Relaxed structures: I-42d MgGeAs2(001) on F-43m InP(100)

1 cell of MgGeAs2(001) on 2 of InP(100), with [100] along [001]; the film is strained by −1.0% and −1.0% in the plane and +1.3% along its normal. The learned potential PET-MAD placed the film on the substrate, for up to three pairs of terminations. DFT then relaxed up to 6 Å on each side of the interface, with the rest of the substrate held and the rest of the film rigid, and the same atoms of each slab alone.

The interface (16 As, 8 Ge, 16 In, 8 Mg and 16 P atoms), relaxed in r2SCAN+rVV10:
64
Lattice="4.162 4.162 0 -4.162 4.162 0 0 0 60.48" pbc="T T F"
P 0.004 6.188 7.066
In -1.606 6.25 8.889
In 1.603 6.253 8.899
P -2.086 4.17 10.3
P 2.081 4.167 10.297
In -0.003 0.025 11.795
In -0.002 4.137 11.791
P 0 2.081 13.26
P 0 6.243 13.26
In -2.081 2.081 14.731
In 2.081 2.081 14.731
P -2.081 4.162 16.203
P 2.081 4.162 16.203
In 0 0 17.674
In 0 4.162 17.674
P 0 2.081 19.146
P 0 6.243 19.146
In -2.081 2.081 20.617
In 2.081 2.081 20.617
P -2.081 4.162 22.089
P 2.081 4.162 22.089
In 0 0 23.56
In 0 4.162 23.56
P 0 2.081 25.032
P 0 6.243 25.032
In -2.078 6.245 26.485
In 2.075 6.245 26.517
P 2.096 4.137 27.969
P -2.099 4.19 27.969
In -0.002 4.132 29.407
In -0.003 0.031 29.478
P -0.094 2.12 30.957
As 0.068 6.205 30.981
Ge -2.036 2.093 32.28
Mg 2.024 2.103 32.337
As -2.113 4.07 33.698
As 2.167 4.293 33.711
Ge -4.133 4.16 35.062
Mg 0.022 4.177 35.136
As 0.12 1.972 36.483
As -0.079 6.364 36.492
Mg -2.063 2.093 37.88
Ge -2.063 6.253 37.883
As 1.999 4.076 39.282
As -1.966 4.27 39.284
Mg -4.147 4.171 40.682
Ge 0.017 4.171 40.687
As -0.081 2.188 42.087
As 0.116 6.154 42.088
Ge -2.063 2.091 43.492
Mg -2.063 6.255 43.489
As -2.163 4.076 44.891
As 2.196 4.27 44.893
Ge -4.145 4.171 46.296
Mg 0.015 4.171 46.291
As 0.116 1.992 47.697
As -0.081 6.35 47.696
Mg 2.068 6.212 49.143
Ge -2.045 6.274 49.068
As -2.006 4.305 50.484
As 2.088 4.021 50.61
Ge -0.049 3.628 51.684
Mg 0.117 0.381 52.089
As -0.82 2.378 53.414

The strained slab of I-42d MgGeAs2(001) alone (16 As, 8 Ge and 8 Mg atoms), relaxed in r2SCAN+rVV10:
32
Lattice="4.162 4.162 0 -4.162 4.162 0 0 0 35.84" pbc="T T F"
As 0.247 5.278 6.692
Mg -1.744 6.398 7.889
Ge 1.554 6.163 8.309
As -2.261 4.158 9.363
As 2.244 4.237 9.544
Mg -0.051 4.124 10.784
Ge -4.12 4.182 10.961
As 0.11 2.013 12.316
As -0.074 6.297 12.274
Mg -2.063 2.093 13.697
Ge -2.063 6.253 13.7
As 1.999 4.076 15.099
As -1.966 4.27 15.101
Mg -4.147 4.171 16.5
Ge 0.017 4.171 16.504
As -0.081 2.188 17.905
As 0.116 6.154 17.905
Ge -2.063 2.091 19.309
Mg -2.063 6.255 19.306
As -2.163 4.076 20.708
As 2.196 4.27 20.71
Ge -4.145 4.171 22.113
Mg 0.015 4.171 22.108
As 0.116 1.992 23.514
As -0.081 6.35 23.513
Ge -2.045 6.274 24.885
Mg 2.068 6.212 24.961
As -2.006 4.305 26.302
As 2.088 4.021 26.427
Ge -0.049 3.628 27.501
Mg 0.117 0.381 27.906
As -0.82 2.378 29.231

The interface (16 As, 8 Ge, 16 In, 8 Mg and 16 P atoms), relaxed in r2SCAN+rVV10:
64
Lattice="4.162 4.162 0 -4.162 4.162 0 0 0 60.48" pbc="T T F"
In -0.001 0.005 7.703
P 0.001 2.387 7.91
P 0.001 5.946 7.908
In -2.08 6.242 9.463
In 2.078 6.242 9.464
P -2.088 4.161 10.951
P 2.088 4.16 10.951
In 0 0 12.415
In 0 4.162 12.415
P 0 2.081 13.886
P 0 6.243 13.886
In -2.081 2.081 15.358
In 2.081 2.081 15.358
P -2.081 4.162 16.829
P 2.081 4.162 16.829
In 0 0 18.301
In 0 4.162 18.301
P 0 2.081 19.772
P 0 6.243 19.772
In -2.081 2.081 21.244
In 2.081 2.081 21.244
P -2.081 4.162 22.715
P 2.081 4.162 22.715
In 0 0 24.187
In 0 4.162 24.187
P 0.005 2.09 25.611
P -0.042 6.231 25.707
In -2.037 2.056 27.088
In 1.979 2.195 27.183
P -1.981 4.173 28.534
P 2.393 4.209 28.665
In 0.229 4.78 29.768
As -3.088 3.327 30.392
Mg 2.958 4.081 31.291
Ge -1.16 3.85 31.837
As -1.499 6.008 32.92
As -1.214 1.835 33.126
Mg 0.672 6.002 34.403
Ge 0.791 1.816 34.489
As 0.855 3.827 35.85
As -3.466 3.985 35.866
Mg -1.307 3.927 37.254
Ge 2.855 3.926 37.257
As -1.407 1.748 38.656
As -1.21 6.105 38.658
Mg 0.771 1.843 40.057
Ge 0.774 6.006 40.061
As -3.289 3.826 41.462
As 0.675 4.022 41.462
Ge -1.307 3.926 42.866
Mg 2.855 3.927 42.863
As -1.21 1.943 44.267
As -1.407 5.91 44.265
Ge 0.773 1.844 45.67
Mg 0.771 6.005 45.666
As 0.873 3.826 47.071
As -3.487 4.022 47.07
Ge 2.873 3.947 48.442
Mg -1.338 3.884 48.518
As -1.25 6.139 49.859
As -1.318 1.693 49.984
Ge 0.707 5.463 51.058
Mg 0.873 2.215 51.463
As -0.064 4.213 52.788
